Relaxed structures: Ti2PtAl3

In Ti2PtAl3, every Ti atom was replaced by Cu, Zr, Nb or Hf. Each began in the structure of Ti2PtAl3, and the atoms and the lattice relaxed within its symmetry.

Ti2PtAl3 (Cmmm), relaxed in TM (VASP):
{"group": "Cmmm", "cell": {"a": 3.792, "b": 12.022, "c": 3.999}, "sites": [["Al", "2a", 0, 0, 0], ["Al", "4j", 0, 0.1622, 0.5], ["Pt", "2c", 0, 0.5, 0.5], ["Ti", "4i", 0, 0.3347, 0]]}

Cu2PtAl3 (Cmmm), relaxed in PBEsol (our DFT code):
{"group": "Cmmm", "cell": {"a": 3.565, "b": 11.899, "c": 3.821}, "sites": [["Al", "2a", 0, 0, 0], ["Al", "4j", 0, 0.1644, 0.5], ["Cu", "4i", 0, 0.3253, 0], ["Pt", "2c", 0, 0.5, 0.5]]}

Cu2PtAl3 (Cmmm), relaxed in LDA (VASP):
{"group": "Cmmm", "cell": {"a": 3.544, "b": 11.82, "c": 3.787}, "sites": [["Al", "2a", 0, 0, 0], ["Al", "4j", 0, 0.1646, 0.5], ["Cu", "4i", 0, 0.3249, 0], ["Pt", "2c", 0, 0.5, 0.5]]}

Cu2PtAl3 (Cmmm), relaxed in r2SCAN+SOC (our DFT code):
{"group": "Cmmm", "cell": {"a": 3.565, "b": 11.916, "c": 3.829}, "sites": [["Al", "2a", 0, 0, 0], ["Al", "4j", 0, 0.164, 0.5], ["Cu", "4i", 0, 0.3254, 0], ["Pt", "2c", 0, 0.5, 0.5]]}

Cu2PtAl3 (Cmmm), relaxed in TM (VASP):
{"group": "Cmmm", "cell": {"a": 3.576, "b": 11.816, "c": 3.8}, "sites": [["Al", "2a", 0, 0, 0], ["Al", "4j", 0, 0.1649, 0.5], ["Cu", "4i", 0, 0.3264, 0], ["Pt", "2c", 0, 0.5, 0.5]]}

Cu2PtAl3 (Cmmm), relaxed in HSE06 (our DFT code):
{"group": "Cmmm", "cell": {"a": 3.43, "b": 12.224, "c": 3.95}, "sites": [["Al", "2a", 0, 0, 0], ["Al", "4j", 0, 0.1623, 0.5], ["Cu", "4i", 0, 0.3262, 0], ["Pt", "2c", 0, 0.5, 0.5]]}

Zr2PtAl3 (Cmmm), relaxed in PBEsol (our DFT code):
{"group": "Cmmm", "cell": {"a": 4.023, "b": 12.5, "c": 4.118}, "sites": [["Al", "2a", 0, 0, 0], ["Al", "4j", 0, 0.156, 0.5], ["Pt", "2c", 0, 0.5, 0.5], ["Zr", "4i", 0, 0.3394, 0]]}

Zr2PtAl3 (Cmmm), relaxed in LDA (VASP):
{"group": "Cmmm", "cell": {"a": 3.996, "b": 12.409, "c": 4.097}, "sites": [["Al", "2a", 0, 0, 0], ["Al", "4j", 0, 0.1556, 0.5], ["Pt", "2c", 0, 0.5, 0.5], ["Zr", "4i", 0, 0.3389, 0]]}

Zr2PtAl3 (Cmmm), relaxed in r2SCAN+SOC (our DFT code):
{"group": "Cmmm", "cell": {"a": 4.054, "b": 12.574, "c": 4.131}, "sites": [["Al", "2a", 0, 0, 0], ["Al", "4j", 0, 0.1554, 0.5], ["Pt", "2c", 0, 0.5, 0.5], ["Zr", "4i", 0, 0.3399, 0]]}

Zr2PtAl3 (Cmmm), relaxed in TM (VASP):
{"group": "Cmmm", "cell": {"a": 4.033, "b": 12.542, "c": 4.112}, "sites": [["Al", "2a", 0, 0, 0], ["Al", "4j", 0, 0.156, 0.5], ["Pt", "2c", 0, 0.5, 0.5], ["Zr", "4i", 0, 0.3399, 0]]}

Zr2PtAl3 (Cmmm), relaxed in HSE06 (our DFT code):
{"group": "Cmmm", "cell": {"a": 4.039, "b": 12.58, "c": 4.136}, "sites": [["Al", "2a", 0, 0, 0], ["Al", "4j", 0, 0.1559, 0.5], ["Pt", "2c", 0, 0.5, 0.5], ["Zr", "4i", 0, 0.3397, 0]]}

Nb2PtAl3 (Cmmm), relaxed in PBEsol (our DFT code):
{"group": "Cmmm", "cell": {"a": 3.599, "b": 12.236, "c": 4.276}, "sites": [["Al", "2a", 0, 0, 0], ["Al", "4j", 0, 0.1616, 0.5], ["Nb", "4i", 0, 0.3322, 0], ["Pt", "2c", 0, 0.5, 0.5]]}

Nb2PtAl3 (Cmmm), relaxed in LDA (VASP):
{"group": "Cmmm", "cell": {"a": 3.572, "b": 12.167, "c": 4.255}, "sites": [["Al", "2a", 0, 0, 0], ["Al", "4j", 0, 0.1615, 0.5], ["Nb", "4i", 0, 0.3321, 0], ["Pt", "2c", 0, 0.5, 0.5]]}

Nb2PtAl3 (Cmmm), relaxed in r2SCAN+SOC (our DFT code):
{"group": "Cmmm", "cell": {"a": 3.653, "b": 12.231, "c": 4.265}, "sites": [["Al", "2a", 0, 0, 0], ["Al", "4j", 0, 0.161, 0.5], ["Nb", "4i", 0, 0.3331, 0], ["Pt", "2c", 0, 0.5, 0.5]]}

Nb2PtAl3 (Cmmm), relaxed in TM (VASP):
{"group": "Cmmm", "cell": {"a": 3.619, "b": 12.231, "c": 4.26}, "sites": [["Al", "2a", 0, 0, 0], ["Al", "4j", 0, 0.162, 0.5], ["Nb", "4i", 0, 0.3331, 0], ["Pt", "2c", 0, 0.5, 0.5]]}

Nb2PtAl3 (Cmmm), relaxed in HSE06 (our DFT code):
{"group": "Cmmm", "cell": {"a": 3.603, "b": 12.265, "c": 4.294}, "sites": [["Al", "2a", 0, 0, 0], ["Al", "4j", 0, 0.1616, 0.5], ["Nb", "4i", 0, 0.3322, 0], ["Pt", "2c", 0, 0.5, 0.5]]}

Hf2PtAl3 (Cmmm), relaxed in PBEsol (our DFT code):
{"group": "Cmmm", "cell": {"a": 4.002, "b": 12.405, "c": 4.093}, "sites": [["Al", "2a", 0, 0, 0], ["Al", "4j", 0, 0.1591, 0.5], ["Hf", "4i", 0, 0.3391, 0], ["Pt", "2c", 0, 0.5, 0.5]]}

Hf2PtAl3 (Cmmm), relaxed in LDA (VASP):
{"group": "Cmmm", "cell": {"a": 3.973, "b": 12.308, "c": 4.064}, "sites": [["Al", "2a", 0, 0, 0], ["Al", "4j", 0, 0.1591, 0.5], ["Hf", "4i", 0, 0.3388, 0], ["Pt", "2c", 0, 0.5, 0.5]]}

Hf2PtAl3 (Cmmm), relaxed in r2SCAN+SOC (our DFT code):
{"group": "Cmmm", "cell": {"a": 4.029, "b": 12.443, "c": 4.093}, "sites": [["Al", "2a", 0, 0, 0], ["Al", "4j", 0, 0.1592, 0.5], ["Hf", "4i", 0, 0.3396, 0], ["Pt", "2c", 0, 0.5, 0.5]]}

Hf2PtAl3 (Cmmm), relaxed in TM (VASP):
{"group": "Cmmm", "cell": {"a": 4.011, "b": 12.397, "c": 4.079}, "sites": [["Al", "2a", 0, 0, 0], ["Al", "4j", 0, 0.1595, 0.5], ["Hf", "4i", 0, 0.3395, 0], ["Pt", "2c", 0, 0.5, 0.5]]}

Hf2PtAl3 (Cmmm), relaxed in HSE06 (our DFT code):
{"group": "Cmmm", "cell": {"a": 4.037, "b": 12.502, "c": 4.1}, "sites": [["Al", "2a", 0, 0, 0], ["Al", "4j", 0, 0.1591, 0.5], ["Hf", "4i", 0, 0.3394, 0], ["Pt", "2c", 0, 0.5, 0.5]]}

Hf2PtAl3 (Cmmm), held on the lattice of Ti2PtAl3, relaxed in r2SCAN (our DFT code):
{"group": "Cmmm", "cell": {"a": 3.806, "b": 12.053, "c": 4.014}, "sites": [["Al", "2a", 0, 0, 0], ["Al", "4j", 0, 0.1602, 0.5], ["Hf", "4i", 0, 0.3383, 0], ["Pt", "2c", 0, 0.5, 0.5]]}

Hf2PtAl3 (Cmmm), held on the lattice of Ti2PtAl3, relaxed in PBEsol (our DFT code):
{"group": "Cmmm", "cell": {"a": 3.779, "b": 12.017, "c": 4.004}, "sites": [["Al", "2a", 0, 0, 0], ["Al", "4j", 0, 0.1603, 0.5], ["Hf", "4i", 0, 0.3378, 0], ["Pt", "2c", 0, 0.5, 0.5]]}

Hf2PtAl3 (Cmmm), held on the lattice of Ti2PtAl3, relaxed in LDA (VASP):
{"group": "Cmmm", "cell": {"a": 3.744, "b": 11.934, "c": 3.979}, "sites": [["Al", "2a", 0, 0, 0], ["Al", "4j", 0, 0.1602, 0.5], ["Hf", "4i", 0, 0.3375, 0], ["Pt", "2c", 0, 0.5, 0.5]]}

Hf2PtAl3 (Cmmm), held on the lattice of Ti2PtAl3, relaxed in r2SCAN+SOC (our DFT code):
{"group": "Cmmm", "cell": {"a": 3.813, "b": 12.037, "c": 4.006}, "sites": [["Al", "2a", 0, 0, 0], ["Al", "4j", 0, 0.1602, 0.5], ["Hf", "4i", 0, 0.3384, 0], ["Pt", "2c", 0, 0.5, 0.5]]}

Hf2PtAl3 (Cmmm), held on the lattice of Ti2PtAl3, relaxed in TM (VASP):
{"group": "Cmmm", "cell": {"a": 3.792, "b": 12.025, "c": 4.0}, "sites": [["Al", "2a", 0, 0, 0], ["Al", "4j", 0, 0.1605, 0.5], ["Hf", "4i", 0, 0.3384, 0], ["Pt", "2c", 0, 0.5, 0.5]]}

Hf2PtAl3 (Cmmm), held on the lattice of Ti2PtAl3, relaxed in HSE06 (our DFT code):
{"group": "Cmmm", "cell": {"a": 3.792, "b": 12.047, "c": 4.02}, "sites": [["Al", "2a", 0, 0, 0], ["Al", "4j", 0, 0.16, 0.5], ["Hf", "4i", 0, 0.3385, 0], ["Pt", "2c", 0, 0.5, 0.5]]}
